Relaxed structures from a DFT study of these cases:
- P on Si's site in MoSi2 (I4/mmm)
- interstitial P in MoSi2 (I4/mmm)
- off-center P on Mo's site in MoSi2 (I4/mmm)

They can include metastable forms and reference structures, such as a clean host or a free molecule. Learned potentials proposed many of the starting structures, and made any amorphous part.

A periodic cell (Mo75PSi149), relaxed in r2SCAN:
225
Lattice="-16.0086 0 0 0 16.0086 0 -8.0043 8.0043 -11.7282" pbc="T T T"
Si -22.409 9.608 -10.44
Si -19.209 9.606 -10.44
Si -16.01 9.606 -10.44
Si -12.81 9.608 -10.44
Si -9.605 9.605 -10.443
Si -22.411 12.808 -10.44
Si -19.21 12.807 -10.44
Si -16.009 12.807 -10.44
Si -12.808 12.808 -10.44
Si -9.605 12.808 -10.441
Si -22.411 16.007 -10.44
Si -19.21 16.008 -10.44
Si -16.009 16.008 -10.44
Si -12.808 16.007 -10.44
Si -9.605 16.008 -10.441
Si -22.409 19.207 -10.44
Si -19.209 19.209 -10.44
Si -16.01 19.209 -10.44
Si -12.81 19.207 -10.44
Si -9.605 19.21 -10.443
Si -22.412 22.412 -10.443
Si -19.21 22.412 -10.441
Si -16.009 22.412 -10.441
Si -12.807 22.412 -10.443
Si -9.605 22.412 -10.394
Si -20.81 8.004 -9.107
Si -17.609 8.004 -9.107
Si -14.409 8.004 -9.107
Si -11.209 8.007 -9.105
Si -8.001 8.007 -9.105
Si -20.81 11.207 -9.106
Si -17.609 11.207 -9.106
Si -14.409 11.207 -9.106
Si -11.206 11.207 -9.107
Si -8.004 11.207 -9.107
Si -20.81 14.408 -9.106
Si -17.609 14.408 -9.106
Si -14.409 14.408 -9.106
Si -11.206 14.408 -9.107
Si -8.004 14.408 -9.107
Si -20.81 17.609 -9.106
Si -17.609 17.608 -9.106
Si -14.409 17.609 -9.106
Si -11.206 17.608 -9.107
Si -8.004 17.608 -9.107
Si -20.81 20.811 -9.107
Si -17.609 20.811 -9.107
Si -14.409 20.811 -9.107
Si -11.209 20.808 -9.105
Si -8.001 20.808 -9.105
Mo -19.211 6.403 -7.82
Mo -16.008 6.403 -7.82
Mo -12.805 6.403 -7.823
Mo -9.605 6.403 -7.813
Mo -6.405 6.403 -7.823
Mo -19.21 9.605 -7.819
Mo -16.008 9.605 -7.819
Mo -12.806 9.604 -7.821
Mo -9.605 9.604 -7.823
Mo -6.405 9.604 -7.821
Mo -19.209 12.808 -7.816
Mo -16.009 12.808 -7.816
Mo -12.807 12.807 -7.819
Mo -9.605 12.806 -7.82
Mo -6.403 12.807 -7.819
Mo -19.209 16.008 -7.816
Mo -16.009 16.008 -7.816
Mo -12.807 16.009 -7.819
Mo -9.605 16.009 -7.82
Mo -6.403 16.009 -7.819
Mo -19.21 19.21 -7.819
Mo -16.008 19.21 -7.819
Mo -12.806 19.212 -7.821
Mo -9.605 19.212 -7.823
Mo -6.405 19.212 -7.821
Si -17.609 4.803 -6.531
Si -14.408 4.803 -6.532
Si -11.206 4.803 -6.53
Si -8.004 4.803 -6.53
Si -4.803 4.803 -6.532
Si -17.609 8.004 -6.531
Si -14.408 8.004 -6.532
Si -11.206 8.004 -6.53
Si -8.004 8.004 -6.53
Si -4.803 8.004 -6.532
Si -17.609 11.206 -6.531
Si -14.408 11.206 -6.531
Si -11.206 11.206 -6.532
Si -8.004 11.206 -6.532
Si -4.802 11.206 -6.531
Si -17.609 14.408 -6.524
Si -14.407 14.408 -6.531
Si -11.206 14.408 -6.531
Si -8.005 14.408 -6.531
Si -4.803 14.408 -6.531
Si -17.609 17.61 -6.531
Si -14.408 17.609 -6.531
Si -11.206 17.609 -6.532
Si -8.004 17.609 -6.532
Si -4.802 17.609 -6.531
Si -19.211 6.403 -5.198
Si -16.008 6.403 -5.198
Si -12.806 6.403 -5.198
Si -9.605 6.403 -5.195
Si -6.404 6.403 -5.198
Si -19.211 9.604 -5.198
Si -16.008 9.604 -5.198
Si -12.805 9.603 -5.198
Si -9.605 9.605 -5.198
Si -6.405 9.603 -5.198
Si -19.208 12.809 -5.196
Si -16.011 12.809 -5.196
Si -12.806 12.806 -5.198
Si -9.605 12.806 -5.198
Si -6.404 12.806 -5.198
Si -19.208 16.006 -5.196
Si -16.011 16.006 -5.196
Si -12.806 16.009 -5.198
Si -9.605 16.009 -5.198
Si -6.404 16.009 -5.198
Si -19.211 19.211 -5.198
Si -16.008 19.211 -5.198
Si -12.805 19.212 -5.198
Si -9.605 19.211 -5.198
Si -6.405 19.212 -5.198
Mo -17.609 4.801 -3.909
Mo -14.407 4.803 -3.91
Mo -11.206 4.802 -3.91
Mo -8.004 4.802 -3.91
Mo -4.803 4.803 -3.91
Mo -17.609 8.005 -3.909
Mo -14.407 8.004 -3.91
Mo -11.206 8.004 -3.91
Mo -8.004 8.004 -3.91
Mo -4.803 8.004 -3.91
Mo -17.609 11.21 -3.906
Mo -14.407 11.205 -3.91
Mo -11.206 11.206 -3.91
Mo -8.004 11.206 -3.91
Mo -4.804 11.205 -3.91
Mo -17.609 14.408 -3.885
Mo -14.411 14.408 -3.906
Mo -11.207 14.408 -3.909
Mo -8.003 14.408 -3.909
Mo -4.799 14.408 -3.906
Mo -17.609 17.606 -3.906
Mo -14.407 17.61 -3.91
Mo -11.206 17.61 -3.91
Mo -8.004 17.61 -3.91
Mo -4.804 17.61 -3.91
Si -16.006 3.205 -2.623
Si -12.806 3.203 -2.622
Si -9.605 3.202 -2.622
Si -6.404 3.203 -2.622
Si -3.204 3.205 -2.623
Si -16.008 6.403 -2.622
Si -12.806 6.403 -2.622
Si -9.605 6.403 -2.621
Si -6.404 6.403 -2.622
Si -3.203 6.403 -2.622
Si -16.006 9.602 -2.623
Si -12.806 9.604 -2.622
Si -9.605 9.604 -2.622
Si -6.404 9.604 -2.622
Si -3.204 9.602 -2.623
Si -15.99 12.788 -2.63
Si -12.804 12.804 -2.623
Si -9.605 12.806 -2.622
Si -6.407 12.804 -2.623
Si -3.22 12.788 -2.63
Si -15.99 16.027 -2.63
Si -12.804 16.011 -2.623
Si -9.605 16.009 -2.622
Si -6.407 16.011 -2.623
Si -3.22 16.027 -2.63
Si -14.406 1.602 -1.286
Si -11.205 1.602 -1.288
Si -8.005 1.602 -1.288
Si -4.804 1.602 -1.286
Si -1.601 1.618 -1.291
Si -14.406 4.804 -1.288
Si -11.205 4.803 -1.288
Si -8.005 4.803 -1.288
Si -4.804 4.804 -1.288
Si -1.601 4.804 -1.288
Si -14.406 8.003 -1.288
Si -11.205 8.004 -1.288
Si -8.005 8.004 -1.288
Si -4.804 8.003 -1.288
Si -1.601 8.002 -1.288
Si -14.406 11.205 -1.286
Si -11.205 11.205 -1.288
Si -8.005 11.205 -1.288
Si -4.804 11.205 -1.286
Si -1.601 11.189 -1.291
Si -14.39 14.408 -1.291
Si -11.204 14.408 -1.288
Si -8.006 14.408 -1.288
Si -4.82 14.408 -1.291
P -1.601 14.408 -1.253
Mo -12.811 0.001 0
Mo -9.605 0 0
Mo -6.399 0.001 0
Mo -12.808 3.201 0
Mo -9.605 3.202 0
Mo -6.403 3.201 0
Mo -3.202 3.198 0
Mo 0.001 3.198 0
Mo -12.807 6.403 0
Mo -9.605 6.403 0.001
Mo -6.404 6.403 0
Mo -3.202 6.403 0
Mo 0 6.403 0
Mo -12.808 9.606 0
Mo -9.605 9.605 0
Mo -6.403 9.606 0
Mo -3.202 9.609 0
Mo 0.001 9.609 0
Mo -12.811 12.806 0
Mo -9.605 12.807 0
Mo -6.399 12.806 0
Mo -3.181 12.827 -0.018
Mo -0.02 12.827 -0.018
Mo -3.181 15.988 -0.018
Mo -0.02 15.988 -0.018
